Relaxed point defects in Y7CaAg2GeSi6As3 (Cm)

Each is one defect in a periodic cell, named by the atoms that it adds and removes. Nearby atoms may have rearranged, and its site needn't be the most stable one. Unless it was free, the lattice is the bulk crystal's, which may come from another functional.

One Y vacancy (Ag8As12Ca4Ge4Si24Y27), relaxed in r2SCAN:
79
Lattice="4.2645 0 13.6154 -10.0524 -8.2681 -6.8152 10.0524 -8.2681 6.8152" pbc="T T T"
Ge -9.168 -8.273 -4.665
Y -6.926 -10.362 -4.077
Y -6.892 -6.202 -4.083
Ag -3.963 -6.078 -2.581
Ca -5.828 -8.243 -0.657
As -3.926 -10.34 0.011
As -3.93 -6.165 0.056
Y -2.075 -12.396 0.649
Y -2.028 -8.233 0.628
Y -2.025 -4.143 0.559
Si 0.177 -14.484 1.145
Si 0.228 -6.229 1.118
Si 0.145 -2.042 1.11
Si 0.185 -10.308 1.155
Ag -7.168 -8.252 2.247
Ge 0.88 -8.263 2.196
Ag 0.766 -12.401 2.26
Ag 0.756 -4.129 2.252
Y 3.15 -10.315 2.746
Y -4.807 -10.345 2.772
Y -4.765 -6.196 2.752
Y 3.167 -6.191 2.753
As -2.861 -4.123 3.331
As -2.899 -12.393 3.369
Si 4.95 -12.326 3.371
Si -2.898 -8.265 3.388
Si 5.017 -4.134 3.431
Y -1.01 -6.208 4.044
Y -1.018 -10.322 4.062
Ag 1.387 -8.248 4.64
Si 1.27 -4.129 4.639
Si 1.214 -12.388 4.662
Si 1.937 -14.393 5.645
Si 1.906 -2.115 5.65
Si 1.917 -10.386 5.664
Si 1.917 -6.113 5.685
Y -3.78 -8.295 6.127
Y 4.183 -12.396 6.159
Ca 4.203 -8.265 6.193
Y 4.17 -4.106 6.189
As 6.119 -10.372 6.804
As -1.828 -10.311 6.802
As -1.798 -6.234 6.802
As 6.11 -6.166 6.843
Y 0.079 -12.395 7.459
Y 0.054 -8.27 7.452
Y 8.013 -8.267 7.452
Y 0.112 -4.117 7.464
Si 2.38 -2.103 7.942
Si 2.278 -14.425 7.967
Si 2.289 -10.34 7.977
Si 2.396 -6.104 7.968
Ge 3.019 -12.385 8.981
Ag 2.805 -8.219 9.124
Ge 2.972 -4.093 9.145
Y 5.288 -10.312 9.544
Y 5.248 -6.173 9.592
As -0.765 -8.323 10.149
Si 7.146 -8.247 10.206
Y 9.04 -10.311 10.845
Y 1.11 -10.339 10.872
Y 9.031 -6.195 10.874
Ag 3.506 -12.381 11.429
Ag 11.424 -8.252 11.421
Si 3.538 -8.224 11.456
Si 4.049 -14.524 12.449
Si 3.982 -2.094 12.4
Si 4.036 -10.249 12.472
Si 4.015 -6.178 12.452
Ca 6.269 -4.131 12.946
Ca 6.35 -12.404 12.96
Y 6.317 -8.242 12.976
As 8.258 -10.293 13.612
As 8.247 -6.213 13.628
Y 10.135 -8.259 14.267
As 9.324 -8.268 16.999
Y 11.213 -10.375 17.678
Y 11.172 -6.192 17.7
Si 13.438 -8.281 18.27
